Relaxed structures from a DFT study of an adlayer of OH on Al-terminated γ-TiAl(110)

They can include metastable forms and reference structures, such as a clean host or a free molecule. Learned potentials proposed many of the starting structures, and made any amorphous part.

A slab (Al48H12O12Ti36), relaxed in rev-vdW-DF2 with the first 48 atoms held:
108
Lattice="12.1905 0 0 -4.0635 11.2331 0 0 0 25" pbc="T T F"
Al 0 1.404 6
Al 4.064 1.404 6
Al 8.127 1.404 6
Al 0 4.212 6
Al 4.064 4.212 6
Al 8.127 4.212 6
Al 0 7.021 6
Al 4.064 7.021 6
Al 8.127 7.021 6
Al 0 9.829 6
Al 4.064 9.829 6
Al 8.127 9.829 6
Ti 2.032 0 7.404
Ti 6.095 0 7.404
Ti 10.159 0 7.404
Ti 2.032 2.808 7.404
Ti 6.095 2.808 7.404
Ti 10.159 2.808 7.404
Ti -2.032 5.617 7.404
Ti 2.032 5.617 7.404
Ti 6.095 5.617 7.404
Ti -2.032 8.425 7.404
Ti 2.032 8.425 7.404
Ti 6.095 8.425 7.404
Al 0 1.404 8.808
Al 4.064 1.404 8.808
Al 8.127 1.404 8.808
Al 0 4.212 8.808
Al 4.064 4.212 8.808
Al 8.127 4.212 8.808
Al 0 7.021 8.808
Al 4.064 7.021 8.808
Al 8.127 7.021 8.808
Al 0 9.829 8.808
Al 4.064 9.829 8.808
Al 8.127 9.829 8.808
Ti 2.032 0 10.212
Ti 6.095 0 10.212
Ti 10.159 0 10.212
Ti 2.032 2.808 10.212
Ti 6.095 2.808 10.212
Ti 10.159 2.808 10.212
Ti -2.032 5.617 10.212
Ti 2.032 5.617 10.212
Ti 6.095 5.617 10.212
Ti -2.032 8.425 10.212
Ti 2.032 8.425 10.212
Ti 6.095 8.425 10.212
Al 4.067 1.4 11.562
Al 8.11 1.432 11.631
Al 0.005 4.171 11.633
Al 4.053 4.238 11.579
Al 0.024 6.968 11.594
Al 4.063 7.039 11.599
Al 0.027 9.778 11.559
Al 4.046 9.844 11.605
Al 0.007 1.377 11.66
Al 8.136 4.24 11.721
Al 8.104 9.844 11.657
Al 8.133 7.06 11.759
Ti 2.042 5.575 12.937
Ti 2.06 8.405 12.933
Ti -1.878 11.152 12.911
Ti 2.006 11.222 12.891
Ti 2.111 2.758 12.966
Ti 5.977 2.883 12.951
Ti -1.96 5.591 13.035
Ti -1.839 8.351 13.014
Ti 10.026 0.006 13.096
Ti 10.174 2.746 13.077
Ti 6.026 5.712 13.089
Ti 5.902 8.577 13.217
Al 7.687 1.461 14.298
Al 4.015 4.228 14.339
Al 3.886 6.992 14.34
Al 8.378 9.688 14.273
Al 4.074 1.451 14.398
O 10.843 1.341 14.622
O -1.443 4.149 14.589
O -1.39 6.977 14.594
Al 7.703 7.1 14.633
Al 0.051 9.946 14.593
Al 0.516 1.223 14.748
Al 7.552 4.188 14.687
Al 0.392 4.143 14.76
Al 0.453 7.067 14.788
Al 3.452 9.887 14.789
O 5.347 9.986 14.806
H 10.036 4.168 15.356
H -2.027 7.006 15.383
H 10.346 1.412 15.463
H 5.896 9.914 15.608
O 4.288 0.2 15.816
O -3.751 10.89 15.826
O 0.449 8.581 15.862
O 0.564 2.675 15.974
O 0.537 5.596 15.975
O 8.694 4.238 16.08
O 8.709 6.94 16.174
H 5.144 0.187 16.299
H 1.318 8.847 16.286
H -2.93 10.666 16.307
H 1.441 2.719 16.403
H 1.407 5.579 16.418
H 8.719 5.134 16.491
O 2.849 9.762 16.486
H 8.642 7.66 16.821
H 3.407 9.673 17.273

A slab (Al48H12O12Ti36), relaxed in rev-vdW-DF2 with the first 48 atoms held:
108
Lattice="12.1905 0 0 -4.0635 11.2331 0 0 0 25" pbc="T T F"
Al 0 1.404 6
Al 4.064 1.404 6
Al 8.127 1.404 6
Al 0 4.212 6
Al 4.064 4.212 6
Al 8.127 4.212 6
Al 0 7.021 6
Al 4.064 7.021 6
Al 8.127 7.021 6
Al 0 9.829 6
Al 4.064 9.829 6
Al 8.127 9.829 6
Ti 2.032 0 7.404
Ti 6.095 0 7.404
Ti 10.159 0 7.404
Ti 2.032 2.808 7.404
Ti 6.095 2.808 7.404
Ti 10.159 2.808 7.404
Ti -2.032 5.617 7.404
Ti 2.032 5.617 7.404
Ti 6.095 5.617 7.404
Ti -2.032 8.425 7.404
Ti 2.032 8.425 7.404
Ti 6.095 8.425 7.404
Al 0 1.404 8.808
Al 4.064 1.404 8.808
Al 8.127 1.404 8.808
Al 0 4.212 8.808
Al 4.064 4.212 8.808
Al 8.127 4.212 8.808
Al 0 7.021 8.808
Al 4.064 7.021 8.808
Al 8.127 7.021 8.808
Al 0 9.829 8.808
Al 4.064 9.829 8.808
Al 8.127 9.829 8.808
Ti 2.032 0 10.212
Ti 6.095 0 10.212
Ti 10.159 0 10.212
Ti 2.032 2.808 10.212
Ti 6.095 2.808 10.212
Ti 10.159 2.808 10.212
Ti -2.032 5.617 10.212
Ti 2.032 5.617 10.212
Ti 6.095 5.617 10.212
Ti -2.032 8.425 10.212
Ti 2.032 8.425 10.212
Ti 6.095 8.425 10.212
Al 4.068 1.401 11.563
Al 8.109 1.433 11.633
Al 0.003 4.167 11.628
Al 4.051 4.239 11.583
Al 0.023 6.973 11.588
Al 4.062 7.038 11.602
Al 0.028 9.778 11.557
Al 4.045 9.843 11.607
Al 0.008 1.376 11.66
Al 8.139 4.241 11.726
Al 8.104 9.846 11.658
Al 8.134 7.06 11.762
Ti 2.015 5.576 12.948
Ti 2.062 8.402 12.935
Ti -1.87 11.154 12.913
Ti 2.007 11.218 12.894
Ti 2.112 2.759 12.969
Ti 5.975 2.883 12.954
Ti -1.948 5.594 13.038
Ti -1.837 8.356 13.013
Ti 10.021 0.006 13.099
Ti 10.181 2.748 13.079
Ti 6.024 5.711 13.094
Ti 5.897 8.577 13.224
Al 7.688 1.461 14.301
Al 4.007 4.231 14.335
Al 3.88 6.984 14.34
Al 8.375 9.692 14.27
Al 4.076 1.449 14.405
O 10.853 1.337 14.624
O -1.439 4.142 14.589
O -1.38 7.005 14.588
Al 7.714 7.101 14.626
Al 0.056 9.937 14.598
Al 7.557 4.186 14.687
Al 0.525 1.248 14.758
Al 0.412 4.192 14.8
Al 0.482 7.009 14.832
Al 3.451 9.884 14.791
O 5.346 9.986 14.811
H 10.035 4.164 15.347
H -2.029 7.048 15.364
H 10.347 1.409 15.46
H 5.893 9.902 15.613
O 4.289 0.191 15.821
O -3.717 10.903 15.817
O 0.464 8.563 15.855
O 0.557 2.697 15.987
O 8.694 4.249 16.089
O 0.496 5.591 16.072
O 8.727 6.951 16.175
H 5.142 0.182 16.308
H 1.334 8.83 16.279
H -2.874 10.678 16.261
H 1.419 2.756 16.444
H 8.707 5.153 16.483
O 2.853 9.753 16.489
H -0.117 5.595 16.834
H 8.63 7.679 16.811
H 3.413 9.602 17.265

A slab (Al48H12O12Ti36), relaxed in rev-vdW-DF2 with the first 48 atoms held:
108
Lattice="12.1905 0 0 -4.0635 11.2331 0 0 0 25" pbc="T T F"
Al 0 1.404 6
Al 4.064 1.404 6
Al 8.127 1.404 6
Al 0 4.212 6
Al 4.064 4.212 6
Al 8.127 4.212 6
Al 0 7.021 6
Al 4.064 7.021 6
Al 8.127 7.021 6
Al 0 9.829 6
Al 4.064 9.829 6
Al 8.127 9.829 6
Ti 2.032 0 7.404
Ti 6.095 0 7.404
Ti 10.159 0 7.404
Ti 2.032 2.808 7.404
Ti 6.095 2.808 7.404
Ti 10.159 2.808 7.404
Ti -2.032 5.617 7.404
Ti 2.032 5.617 7.404
Ti 6.095 5.617 7.404
Ti -2.032 8.425 7.404
Ti 2.032 8.425 7.404
Ti 6.095 8.425 7.404
Al 0 1.404 8.808
Al 4.064 1.404 8.808
Al 8.127 1.404 8.808
Al 0 4.212 8.808
Al 4.064 4.212 8.808
Al 8.127 4.212 8.808
Al 0 7.021 8.808
Al 4.064 7.021 8.808
Al 8.127 7.021 8.808
Al 0 9.829 8.808
Al 4.064 9.829 8.808
Al 8.127 9.829 8.808
Ti 2.032 0 10.212
Ti 6.095 0 10.212
Ti 10.159 0 10.212
Ti 2.032 2.808 10.212
Ti 6.095 2.808 10.212
Ti 10.159 2.808 10.212
Ti -2.032 5.617 10.212
Ti 2.032 5.617 10.212
Ti 6.095 5.617 10.212
Ti -2.032 8.425 10.212
Ti 2.032 8.425 10.212
Ti 6.095 8.425 10.212
Al 4.081 1.387 11.566
Al 8.116 1.437 11.628
Al -0.004 4.17 11.631
Al 4.06 4.235 11.562
Al 0.031 6.965 11.596
Al 4.054 7.043 11.582
Al 0.029 9.785 11.571
Al 4.047 9.863 11.598
Al 0.002 1.378 11.659
Al 8.143 4.253 11.719
Al 8.126 7.056 11.686
Al 8.107 9.823 11.721
Ti 6.085 0.008 12.905
Ti 2.107 2.752 12.882
Ti 6.011 2.906 12.929
Ti 2.055 5.564 12.918
Ti 2.075 8.419 12.915
Ti -1.886 11.154 12.927
Ti -1.817 8.322 13.034
Ti 10.044 0.017 13.096
Ti 10.162 2.76 13.105
Ti -1.974 5.613 13.101
Ti 5.96 5.719 13.068
Ti 5.852 8.567 13.183
Al 7.714 1.494 14.306
Al 3.864 6.99 14.342
Al 7.886 7.108 14.319
Al 3.975 4.248 14.401
Al 8.5 9.629 14.401
Al 4.035 1.485 14.529
O 10.883 1.352 14.627
O -1.367 4.145 14.631
Al 7.656 4.269 14.635
O -1.212 6.964 14.627
Al 0.074 9.892 14.575
Al 0.55 1.161 14.753
Al 0.481 4.164 14.765
Al 0.632 7.021 14.845
Al 3.494 9.896 14.765
O 5.396 9.967 14.79
H 10.16 4.172 15.406
H -1.803 7.116 15.395
H 10.382 1.388 15.468
H 5.944 9.887 15.593
O 4.375 0.113 15.785
O 3.877 2.963 15.849
O 0.758 2.655 15.9
O 0.542 8.557 15.871
O -3.839 10.863 15.893
O 8.688 4.215 16.133
O 0.594 5.564 16.059
H 5.248 0.068 16.237
H 1.699 2.693 16.188
H 1.396 8.871 16.29
H 4.575 2.994 16.535
O 2.897 9.807 16.472
H 1.403 5.495 16.599
H -3.155 10.661 16.56
H 8.642 5.02 16.679
H 3.463 9.754 17.258

A slab (Al48H12O12Ti36), relaxed in rev-vdW-DF2 with the first 48 atoms held:
108
Lattice="12.1905 0 0 -4.0635 11.2331 0 0 0 25" pbc="T T F"
Al 0 1.404 6
Al 4.064 1.404 6
Al 8.127 1.404 6
Al 0 4.212 6
Al 4.064 4.212 6
Al 8.127 4.212 6
Al 0 7.021 6
Al 4.064 7.021 6
Al 8.127 7.021 6
Al 0 9.829 6
Al 4.064 9.829 6
Al 8.127 9.829 6
Ti 2.032 0 7.404
Ti 6.095 0 7.404
Ti 10.159 0 7.404
Ti 2.032 2.808 7.404
Ti 6.095 2.808 7.404
Ti 10.159 2.808 7.404
Ti -2.032 5.617 7.404
Ti 2.032 5.617 7.404
Ti 6.095 5.617 7.404
Ti -2.032 8.425 7.404
Ti 2.032 8.425 7.404
Ti 6.095 8.425 7.404
Al 0 1.404 8.808
Al 4.064 1.404 8.808
Al 8.127 1.404 8.808
Al 0 4.212 8.808
Al 4.064 4.212 8.808
Al 8.127 4.212 8.808
Al 0 7.021 8.808
Al 4.064 7.021 8.808
Al 8.127 7.021 8.808
Al 0 9.829 8.808
Al 4.064 9.829 8.808
Al 8.127 9.829 8.808
Ti 2.032 0 10.212
Ti 6.095 0 10.212
Ti 10.159 0 10.212
Ti 2.032 2.808 10.212
Ti 6.095 2.808 10.212
Ti 10.159 2.808 10.212
Ti -2.032 5.617 10.212
Ti 2.032 5.617 10.212
Ti 6.095 5.617 10.212
Ti -2.032 8.425 10.212
Ti 2.032 8.425 10.212
Ti 6.095 8.425 10.212
Al 4.089 1.383 11.583
Al 8.119 1.434 11.598
Al 4.06 4.197 11.589
Al 0.008 6.989 11.618
Al 4.042 7.02 11.562
Al 0.028 9.788 11.579
Al 4.036 9.844 11.555
Al -0.001 1.385 11.694
Al -0.003 4.17 11.658
Al 8.15 4.281 11.695
Al 8.13 7.081 11.686
Al 8.124 9.851 11.656
Ti 2.042 5.559 12.928
Ti 2.074 8.402 12.907
Ti 2.077 11.213 12.89
Ti 2.128 2.705 12.988
Ti 6.12 2.886 12.969
Ti 5.976 5.722 13.011
Ti -1.839 11.134 12.999
Ti 10.081 2.783 13.063
Ti -1.987 5.675 13.113
Ti 5.811 8.541 13.136
Ti 5.901 11.23 13.077
Ti -1.836 8.399 13.152
Al 8.126 9.636 14.228
Al 4.047 4.211 14.32
Al 3.889 6.952 14.321
Al 7.886 7.097 14.331
Al -0.004 1.183 14.447
Al 4.221 1.505 14.405
Al 7.688 1.452 14.59
O -1.489 4.154 14.616
Al 7.619 4.317 14.644
Al 0.361 4.162 14.725
O -1.145 7.018 14.698
Al 3.523 9.749 14.73
O -1.25 9.886 14.709
O 5.366 9.99 14.755
Al 0.702 7.028 14.928
Al 0.588 9.965 14.871
H 10.063 4.128 15.41
H -1.726 7.084 15.483
H -1.799 10.08 15.497
H 5.803 9.865 15.614
O 0.477 2.561 15.703
O -3.797 10.881 15.661
O 4.613 0.323 15.876
H 1.416 2.377 15.933
O 0.582 5.504 16.057
O 0.766 8.516 16.058
O 8.585 4.135 16.175
H 5.49 0.591 16.253
O 7.504 1.162 16.364
H 1.668 8.733 16.466
O 3.16 9.566 16.484
H 7.974 10.84 16.544
H 1.382 5.346 16.594
H 8.549 4.895 16.782
H 7.806 1.913 16.908
H 3.266 10.423 16.948

A slab (Al48H15O15Ti36), relaxed in rev-vdW-DF2 with the first 48 atoms held:
114
Lattice="12.1905 0 0 -4.0635 11.2331 0 0 0 25" pbc="T T F"
Al 0 1.404 6
Al 4.064 1.404 6
Al 8.127 1.404 6
Al 0 4.212 6
Al 4.064 4.212 6
Al 8.127 4.212 6
Al 0 7.021 6
Al 4.064 7.021 6
Al 8.127 7.021 6
Al 0 9.829 6
Al 4.064 9.829 6
Al 8.127 9.829 6
Ti 2.032 0 7.404
Ti 6.095 0 7.404
Ti 10.159 0 7.404
Ti 2.032 2.808 7.404
Ti 6.095 2.808 7.404
Ti 10.159 2.808 7.404
Ti -2.032 5.617 7.404
Ti 2.032 5.617 7.404
Ti 6.095 5.617 7.404
Ti -2.032 8.425 7.404
Ti 2.032 8.425 7.404
Ti 6.095 8.425 7.404
Al 0 1.404 8.808
Al 4.064 1.404 8.808
Al 8.127 1.404 8.808
Al 0 4.212 8.808
Al 4.064 4.212 8.808
Al 8.127 4.212 8.808
Al 0 7.021 8.808
Al 4.064 7.021 8.808
Al 8.127 7.021 8.808
Al 0 9.829 8.808
Al 4.064 9.829 8.808
Al 8.127 9.829 8.808
Ti 2.032 0 10.212
Ti 6.095 0 10.212
Ti 10.159 0 10.212
Ti 2.032 2.808 10.212
Ti 6.095 2.808 10.212
Ti 10.159 2.808 10.212
Ti -2.032 5.617 10.212
Ti 2.032 5.617 10.212
Ti 6.095 5.617 10.212
Ti -2.032 8.425 10.212
Ti 2.032 8.425 10.212
Ti 6.095 8.425 10.212
Al 0.013 1.375 11.641
Al 4.078 1.376 11.588
Al -0.003 4.183 11.627
Al 4.061 4.193 11.571
Al 0.01 6.982 11.609
Al 4.041 7.038 11.552
Al 0.023 9.793 11.587
Al 8.126 9.83 11.638
Al 4.028 9.865 11.575
Al 8.13 1.448 11.67
Al 8.144 4.255 11.724
Al 8.121 7.06 11.7
Ti 2.061 5.56 12.848
Ti 2.088 2.728 12.911
Ti 2.068 8.413 12.91
Ti 2.038 11.231 12.94
Ti 10.225 2.794 13.03
Ti 6.048 2.889 13.004
Ti 5.934 5.71 13.001
Ti -1.911 11.13 12.968
Ti 6.001 11.204 13.02
Ti -1.966 5.635 13.111
Ti -1.845 8.359 13.115
Ti 5.781 8.541 13.161
Al 8.138 9.588 14.222
Al 3.821 6.988 14.395
Al 7.844 7.069 14.352
Al 3.931 4.282 14.546
O 10.695 1.345 14.553
Al 4.092 1.488 14.555
Al 7.531 1.455 14.606
O -1.37 4.17 14.624
Al 7.587 4.319 14.64
O -1.332 9.812 14.646
Al 0.362 1.196 14.674
Al 0.489 4.106 14.747
O -1.164 6.973 14.676
O 5.335 10.038 14.728
Al 3.478 9.812 14.751
Al 0.504 9.868 14.786
Al 0.683 7.038 14.853
H 10.013 1.343 15.326
H 10.18 4.146 15.4
H -1.747 7.052 15.46
H -1.842 9.992 15.464
H 5.8 9.97 15.581
O -3.748 10.795 15.713
O 4.402 0.14 15.902
O 0.567 2.599 15.933
O 3.917 2.897 15.876
O 3.733 5.749 15.896
O 0.783 5.522 15.969
O 8.609 1.379 16.073
O 0.678 8.479 16.055
O 8.614 4.135 16.157
H 1.476 2.563 16.299
H 1.712 5.477 16.297
H 5.218 0.292 16.417
H 8.638 2.27 16.494
H 1.544 8.68 16.506
O 3.125 9.622 16.514
H 4.59 2.941 16.586
H 4.447 5.848 16.558
H 8.05 10.706 16.606
H 8.605 4.916 16.738
H 3.501 10.273 17.13

A slab (Al48H15O15Ti36), relaxed in rev-vdW-DF2 with the first 48 atoms held:
114
Lattice="12.1905 0 0 -4.0635 11.2331 0 0 0 25" pbc="T T F"
Al 0 1.404 6
Al 4.064 1.404 6
Al 8.127 1.404 6
Al 0 4.212 6
Al 4.064 4.212 6
Al 8.127 4.212 6
Al 0 7.021 6
Al 4.064 7.021 6
Al 8.127 7.021 6
Al 0 9.829 6
Al 4.064 9.829 6
Al 8.127 9.829 6
Ti 2.032 0 7.404
Ti 6.095 0 7.404
Ti 10.159 0 7.404
Ti 2.032 2.808 7.404
Ti 6.095 2.808 7.404
Ti 10.159 2.808 7.404
Ti -2.032 5.617 7.404
Ti 2.032 5.617 7.404
Ti 6.095 5.617 7.404
Ti -2.032 8.425 7.404
Ti 2.032 8.425 7.404
Ti 6.095 8.425 7.404
Al 0 1.404 8.808
Al 4.064 1.404 8.808
Al 8.127 1.404 8.808
Al 0 4.212 8.808
Al 4.064 4.212 8.808
Al 8.127 4.212 8.808
Al 0 7.021 8.808
Al 4.064 7.021 8.808
Al 8.127 7.021 8.808
Al 0 9.829 8.808
Al 4.064 9.829 8.808
Al 8.127 9.829 8.808
Ti 2.032 0 10.212
Ti 6.095 0 10.212
Ti 10.159 0 10.212
Ti 2.032 2.808 10.212
Ti 6.095 2.808 10.212
Ti 10.159 2.808 10.212
Ti -2.032 5.617 10.212
Ti 2.032 5.617 10.212
Ti 6.095 5.617 10.212
Ti -2.032 8.425 10.212
Ti 2.032 8.425 10.212
Ti 6.095 8.425 10.212
Al 4.037 7.033 11.547
Al 0.006 1.373 11.639
Al 4.078 1.369 11.586
Al 0.003 4.188 11.626
Al 4.054 4.198 11.562
Al 0.018 6.991 11.613
Al 0.028 9.783 11.593
Al 8.119 9.827 11.64
Al 4.033 9.869 11.571
Al 8.134 1.45 11.673
Al 8.149 4.27 11.739
Al 8.115 7.055 11.706
Ti 2.073 2.722 12.892
Ti 2.076 5.573 12.886
Ti 2.101 8.4 12.912
Ti 2.037 11.222 12.944
Ti 10.229 2.818 13.036
Ti 6.051 2.897 12.982
Ti -1.912 11.126 12.965
Ti 5.994 11.187 13.026
Ti -1.926 5.638 13.122
Ti 5.85 5.733 13.072
Ti -1.858 8.357 13.117
Ti 5.738 8.521 13.204
Al 8.122 9.581 14.222
Al 7.845 7.059 14.347
Al 3.948 4.213 14.367
O 10.695 1.353 14.547
Al 4.09 1.522 14.566
Al 7.511 1.459 14.608
O -1.325 4.179 14.639
Al 7.634 4.333 14.595
Al 3.761 6.928 14.638
O -1.331 9.816 14.639
Al 0.361 1.202 14.67
O -1.143 6.992 14.677
O 5.334 10.041 14.745
Al 0.534 4.143 14.807
Al 3.473 9.838 14.762
Al 0.503 9.927 14.794
Al 0.706 7.035 14.897
H 10.009 1.353 15.317
H 10.213 4.163 15.406
H -1.726 7.053 15.461
H -1.845 9.994 15.453
H 5.784 9.984 15.607
O -3.752 10.8 15.703
O 4.341 0.188 15.93
O 0.606 2.598 15.927
O 3.884 3.001 15.857
O 0.773 5.545 16.03
O 0.683 8.525 16.033
O 8.599 1.393 16.065
O 8.636 4.133 16.129
H 1.516 2.553 16.292
H 1.693 5.647 16.409
O 3.29 6.632 16.371
H 5.109 0.357 16.509
H 8.634 2.292 16.474
H 1.543 8.704 16.499
O 3.174 9.631 16.542
H 4.562 3.134 16.55
H 8.063 10.714 16.603
H 8.579 4.885 16.742
H 3.456 7.377 16.978
H 3.489 10.353 17.113

A slab (Al48H15O15Ti36), relaxed in rev-vdW-DF2 with the first 48 atoms held:
114
Lattice="12.1905 0 0 -4.0635 11.2331 0 0 0 25" pbc="T T F"
Al 0 1.404 6
Al 4.064 1.404 6
Al 8.127 1.404 6
Al 0 4.212 6
Al 4.064 4.212 6
Al 8.127 4.212 6
Al 0 7.021 6
Al 4.064 7.021 6
Al 8.127 7.021 6
Al 0 9.829 6
Al 4.064 9.829 6
Al 8.127 9.829 6
Ti 2.032 0 7.404
Ti 6.095 0 7.404
Ti 10.159 0 7.404
Ti 2.032 2.808 7.404
Ti 6.095 2.808 7.404
Ti 10.159 2.808 7.404
Ti -2.032 5.617 7.404
Ti 2.032 5.617 7.404
Ti 6.095 5.617 7.404
Ti -2.032 8.425 7.404
Ti 2.032 8.425 7.404
Ti 6.095 8.425 7.404
Al 0 1.404 8.808
Al 4.064 1.404 8.808
Al 8.127 1.404 8.808
Al 0 4.212 8.808
Al 4.064 4.212 8.808
Al 8.127 4.212 8.808
Al 0 7.021 8.808
Al 4.064 7.021 8.808
Al 8.127 7.021 8.808
Al 0 9.829 8.808
Al 4.064 9.829 8.808
Al 8.127 9.829 8.808
Ti 2.032 0 10.212
Ti 6.095 0 10.212
Ti 10.159 0 10.212
Ti 2.032 2.808 10.212
Ti 6.095 2.808 10.212
Ti 10.159 2.808 10.212
Ti -2.032 5.617 10.212
Ti 2.032 5.617 10.212
Ti 6.095 5.617 10.212
Ti -2.032 8.425 10.212
Ti 2.032 8.425 10.212
Ti 6.095 8.425 10.212
Al 0.017 1.368 11.641
Al 4.066 1.372 11.598
Al 0.001 4.187 11.609
Al 4.064 4.212 11.577
Al 0.01 6.992 11.594
Al 4.05 7.034 11.567
Al 0.017 9.806 11.593
Al 8.117 9.83 11.628
Al 4.024 9.856 11.575
Al 8.118 1.45 11.661
Al 8.139 4.249 11.719
Al 8.144 7.067 11.765
Ti 2.082 2.752 12.9
Ti 2.048 5.572 12.855
Ti 2.063 8.412 12.92
Ti 2.034 11.221 12.939
Ti 10.232 2.779 13.006
Ti 6.022 2.87 12.981
Ti -1.938 5.608 13.044
Ti 6.006 5.737 13.033
Ti -1.949 11.139 13.039
Ti 5.962 11.219 13.022
Ti -1.849 8.387 13.074
Ti 5.82 8.558 13.147
Al 8.137 9.739 14.193
Al 3.829 7.006 14.394
Al 3.931 4.29 14.535
Al 0.315 1.219 14.587
O 10.634 1.358 14.556
Al 4.095 1.479 14.564
Al 7.493 1.456 14.614
O -1.403 4.165 14.578
Al 7.501 4.265 14.642
O -1.312 6.966 14.627
Al 7.679 7.139 14.62
O -1.276 9.768 14.634
Al 0.448 4.083 14.737
O 5.328 10.052 14.724
Al 0.541 7.029 14.812
Al 3.485 9.806 14.765
Al 0.543 9.871 14.827
H 9.966 1.366 15.34
H 10.107 4.155 15.336
H -1.965 6.97 15.398
H -1.828 9.853 15.44
H 5.878 9.973 15.529
O 4.414 0.142 15.924
O 0.503 2.583 15.913
O 3.917 2.901 15.853
O 0.7 5.522 15.93
O 3.751 5.754 15.872
O 0.638 8.442 16.045
O 8.563 1.424 16.08
O 8.626 4.221 16.065
O 8.698 6.927 16.148
H 1.398 2.518 16.304
H 1.625 5.508 16.267
H 5.211 0.298 16.466
H 8.609 2.315 16.496
H 8.682 5.112 16.487
H 4.461 5.843 16.54
H 1.507 8.572 16.508
O 3.088 9.609 16.513
H 4.572 2.948 16.578
H 8.656 7.68 16.762
H 3.526 10.176 17.17

A slab (Al48H18O18Ti36), relaxed in rev-vdW-DF2 with the first 48 atoms held:
120
Lattice="12.1905 0 0 -4.0635 11.2331 0 0 0 25" pbc="T T F"
Al 0 1.404 6
Al 4.064 1.404 6
Al 8.127 1.404 6
Al 0 4.212 6
Al 4.064 4.212 6
Al 8.127 4.212 6
Al 0 7.021 6
Al 4.064 7.021 6
Al 8.127 7.021 6
Al 0 9.829 6
Al 4.064 9.829 6
Al 8.127 9.829 6
Ti 2.032 0 7.404
Ti 6.095 0 7.404
Ti 10.159 0 7.404
Ti 2.032 2.808 7.404
Ti 6.095 2.808 7.404
Ti 10.159 2.808 7.404
Ti -2.032 5.617 7.404
Ti 2.032 5.617 7.404
Ti 6.095 5.617 7.404
Ti -2.032 8.425 7.404
Ti 2.032 8.425 7.404
Ti 6.095 8.425 7.404
Al 0 1.404 8.808
Al 4.064 1.404 8.808
Al 8.127 1.404 8.808
Al 0 4.212 8.808
Al 4.064 4.212 8.808
Al 8.127 4.212 8.808
Al 0 7.021 8.808
Al 4.064 7.021 8.808
Al 8.127 7.021 8.808
Al 0 9.829 8.808
Al 4.064 9.829 8.808
Al 8.127 9.829 8.808
Ti 2.032 0 10.212
Ti 6.095 0 10.212
Ti 10.159 0 10.212
Ti 2.032 2.808 10.212
Ti 6.095 2.808 10.212
Ti 10.159 2.808 10.212
Ti -2.032 5.617 10.212
Ti 2.032 5.617 10.212
Ti 6.095 5.617 10.212
Ti -2.032 8.425 10.212
Ti 2.032 8.425 10.212
Ti 6.095 8.425 10.212
Al 4.085 1.386 11.594
Al 8.114 1.433 11.601
Al 0.004 4.194 11.624
Al 4.074 4.208 11.575
Al 8.148 4.265 11.642
Al 0.008 6.991 11.64
Al 4.057 7.013 11.604
Al 0.003 9.811 11.611
Al 4.022 9.824 11.561
Al 8.113 9.845 11.613
Al 0.013 1.392 11.679
Al 8.146 7.081 11.696
Ti 2.087 2.761 12.94
Ti 6.106 2.885 12.923
Ti 2.061 8.397 12.937
Ti 2.052 11.228 12.914
Ti 10.126 2.809 12.987
Ti 2.074 5.535 12.959
Ti 5.884 11.175 12.993
Ti -2.007 5.633 13.09
Ti 6.066 5.739 13.064
Ti 5.895 8.528 13.087
Ti -1.912 11.199 13.107
Ti -1.876 8.424 13.158
Al 8.191 9.768 14.184
Al 4.066 4.261 14.345
Al 7.55 1.428 14.537
O 10.384 1.377 14.531
Al 7.778 4.2 14.478
Al -0.006 1.129 14.605
O 2.713 1.449 14.621
O -1.43 4.158 14.571
Al 3.552 6.959 14.597
Al 8.098 7.127 14.584
Al 0.42 4.078 14.716
O -1.295 6.981 14.702
O 6.25 7.169 14.687
O -1.222 9.84 14.717
Al 3.525 9.848 14.687
O 5.391 9.919 14.696
Al 4.575 1.527 14.773
Al 0.55 6.96 14.849
Al 0.606 9.871 14.819
H 9.748 1.353 15.357
H 2.265 1.735 15.446
H 10.109 4.13 15.355
H -1.853 6.954 15.532
H 5.653 7.145 15.532
H 5.918 10.079 15.508
H -1.684 9.795 15.574
O 7.835 10.827 15.829
O 0.469 2.482 15.851
O 4.312 3.079 15.873
O 4.661 0.111 16.042
O 0.534 5.447 16.041
O 8.44 1.377 16.138
O 8.652 4.112 16.088
O 0.659 8.421 16.055
O 8.727 6.827 16.276
O 4.279 7.098 16.257
H 5.1 3.368 16.372
H 5.498 0.053 16.545
H 8.481 2.287 16.521
H 8.655 5.001 16.518
H 1.387 5.386 16.513
O 3.225 9.749 16.495
H 1.5 8.525 16.556
H 0.023 2.503 16.723
H 4.064 7.968 16.666
H 8.316 10.66 16.661
H 8.512 7.472 16.97
H 3.66 10.463 16.998
